Relaxed structures from a DFT study of Ni on Pt's site at the coherent twin boundary on (111) in Pt (Fm-3m)

They can include metastable forms and reference structures, such as a clean host or a free molecule. Learned potentials proposed many of the starting structures, and made any amorphous part.

A guest at one site (NiPt191, net moment 6.8 μB), relaxed in r2SCAN:
192
Lattice="8.3613 -4.8274 0 0 9.6548 0 0 0 36.4897" pbc="T T T"
Pt 5.559 -3.21 2.231
Pt 1.367 -0.789 2.182
Pt 4.163 -0.791 2.229
Pt 6.965 -0.827 2.229
Pt 0 1.578 2.182
Pt 2.802 1.618 2.231
Pt 5.595 1.618 2.229
Pt 1.397 4 2.229
Pt 4.199 4.037 2.229
Pt 6.994 4.038 2.182
Pt 0 6.419 2.231
Pt 2.766 6.445 2.229
Pt 6.968 -4.023 4.478
Pt 2.783 -1.607 4.503
Pt 5.568 -1.608 4.506
Pt 1.393 0.805 4.478
Pt 4.185 0.809 4.506
Pt 6.97 0.798 4.506
Pt 0 3.214 4.503
Pt 2.794 3.22 4.506
Pt 5.578 3.221 4.503
Pt 1.392 5.626 4.506
Pt 4.176 5.637 4.506
Pt 0 8.046 4.478
Pt 4.182 -2.414 6.782
Pt 6.969 -2.416 6.771
Pt 0 0 6.756
Pt 2.785 0 6.771
Pt 5.574 0 6.779
Pt 1.393 2.411 6.771
Pt 4.18 2.413 6.782
Pt 6.969 2.416 6.771
Pt 0 4.829 6.782
Pt 2.787 4.827 6.779
Pt 5.577 4.828 6.771
Pt 1.392 7.243 6.771
Pt 5.574 -3.218 9.077
Pt 1.393 -0.804 9.072
Pt 4.181 -0.805 9.081
Pt 6.968 -0.804 9.081
Pt 0 1.609 9.072
Pt 2.787 1.609 9.077
Pt 5.574 1.609 9.081
Pt 1.393 4.023 9.081
Pt 4.181 4.022 9.081
Pt 6.968 4.023 9.072
Pt 0 6.436 9.077
Pt 2.787 6.437 9.081
Pt 4.181 -2.414 11.383
Pt 6.968 -2.415 11.38
Pt 0 0 11.376
Pt 2.786 0 11.38
Pt 5.574 0 11.384
Pt 1.393 2.413 11.38
Pt 4.181 2.414 11.383
Pt 6.968 2.415 11.38
Pt 0 4.827 11.383
Pt 2.787 4.827 11.384
Pt 5.575 4.827 11.38
Pt 1.393 7.242 11.38
Pt 6.968 -4.023 13.652
Pt 2.787 -1.609 13.654
Pt 5.575 -1.609 13.654
Pt 1.393 0.804 13.652
Pt 4.18 0.804 13.654
Pt 6.968 0.805 13.654
Pt 0 3.218 13.654
Pt 2.787 3.218 13.654
Pt 5.574 3.218 13.654
Pt 1.394 5.633 13.654
Pt 4.181 5.632 13.654
Pt 0 8.046 13.652
Pt 5.574 -3.218 15.93
Pt 1.393 -0.805 15.929
Pt 4.181 -0.805 15.93
Pt 6.968 -0.805 15.93
Pt 0 1.609 15.929
Pt 2.787 1.609 15.93
Pt 5.574 1.609 15.93
Pt 1.394 4.023 15.93
Pt 4.181 4.023 15.93
Pt 6.968 4.023 15.929
Pt 0 6.437 15.93
Pt 2.787 6.437 15.93
Pt 4.181 -2.414 18.208
Pt 6.968 -2.414 18.208
Pt 0 0 18.208
Pt 2.787 0 18.208
Pt 5.574 0 18.208
Pt 1.393 2.413 18.208
Pt 4.181 2.414 18.208
Pt 6.968 2.414 18.208
Pt 0 4.827 18.208
Pt 2.787 4.827 18.208
Pt 5.574 4.827 18.208
Pt 1.393 7.241 18.208
Pt 6.968 -4.023 20.486
Pt 2.787 -1.609 20.486
Pt 5.574 -1.609 20.485
Pt 1.393 0.805 20.486
Pt 4.181 0.805 20.485
Pt 6.968 0.805 20.485
Pt 0 3.218 20.486
Pt 2.787 3.218 20.485
Pt 5.574 3.218 20.486
Pt 1.394 5.632 20.485
Pt 4.181 5.632 20.485
Pt 0 8.046 20.486
Pt 5.574 -3.218 22.762
Pt 1.393 -0.804 22.763
Pt 4.18 -0.804 22.761
Pt 6.968 -0.805 22.761
Pt 0 1.609 22.763
Pt 2.787 1.609 22.762
Pt 5.575 1.609 22.761
Pt 1.394 4.022 22.761
Pt 4.181 4.023 22.761
Pt 6.968 4.023 22.763
Pt 0 6.437 22.762
Pt 2.787 6.437 22.761
Pt 4.181 -2.414 25.032
Pt 6.968 -2.415 25.036
Pt 0 0 25.039
Pt 2.786 0 25.036
Pt 5.574 0 25.032
Pt 1.393 2.413 25.036
Pt 4.181 2.414 25.032
Pt 6.968 2.415 25.036
Pt 0 4.827 25.032
Pt 2.787 4.827 25.032
Pt 5.575 4.827 25.036
Pt 1.393 7.242 25.036
Pt 6.968 -4.023 27.344
Pt 2.787 -1.609 27.338
Pt 5.574 -1.609 27.335
Pt 1.393 0.804 27.344
Pt 4.181 0.805 27.335
Pt 6.968 0.804 27.335
Pt 0 3.218 27.338
Pt 2.787 3.218 27.335
Pt 5.574 3.218 27.338
Pt 1.393 5.632 27.335
Pt 4.181 5.632 27.335
Pt 0 8.046 27.344
Pt 4.18 -2.413 29.633
Pt 6.969 -2.416 29.645
Pt 2.785 0 29.645
Pt 5.574 0 29.636
Pt 1.392 2.412 29.645
Pt 4.182 2.414 29.633
Pt 6.969 2.416 29.645
Pt 0 4.826 29.633
Pt 2.787 4.827 29.636
Pt 5.577 4.827 29.645
Pt 1.393 7.243 29.645
Pt 0 0 29.66
Pt 5.578 -3.221 31.912
Pt 1.393 -0.805 31.938
Pt 4.185 -0.809 31.909
Pt 6.97 -0.798 31.909
Pt 0 1.609 31.938
Pt 2.783 1.607 31.912
Pt 5.568 1.608 31.909
Pt 1.392 4.029 31.909
Pt 4.176 4.018 31.909
Pt 6.968 4.023 31.938
Pt 0 6.441 31.912
Pt 2.794 6.435 31.909
Pt 6.994 -4.038 34.234
Pt 2.802 -1.618 34.185
Pt 5.595 -1.618 34.186
Pt 1.367 0.789 34.234
Pt 4.163 0.791 34.186
Pt 6.965 0.827 34.186
Pt 0 3.236 34.185
Pt 2.766 3.21 34.186
Pt 5.559 3.21 34.185
Pt 4.199 5.618 34.186
Pt 1.397 5.655 34.186
Pt 0 8.077 34.234
Pt 4.181 -2.414 36.453
Pt 6.982 -2.438 36.453
Ni 0 0 36.453
Pt 2.759 0 36.453
Pt 5.574 0 36.453
Pt 1.379 2.389 36.453
Pt 4.181 2.414 36.453
Pt 6.982 2.438 36.453
Pt 0 4.827 36.453
Pt 2.787 4.827 36.453
Pt 5.603 4.827 36.453
Pt 1.379 7.266 36.453
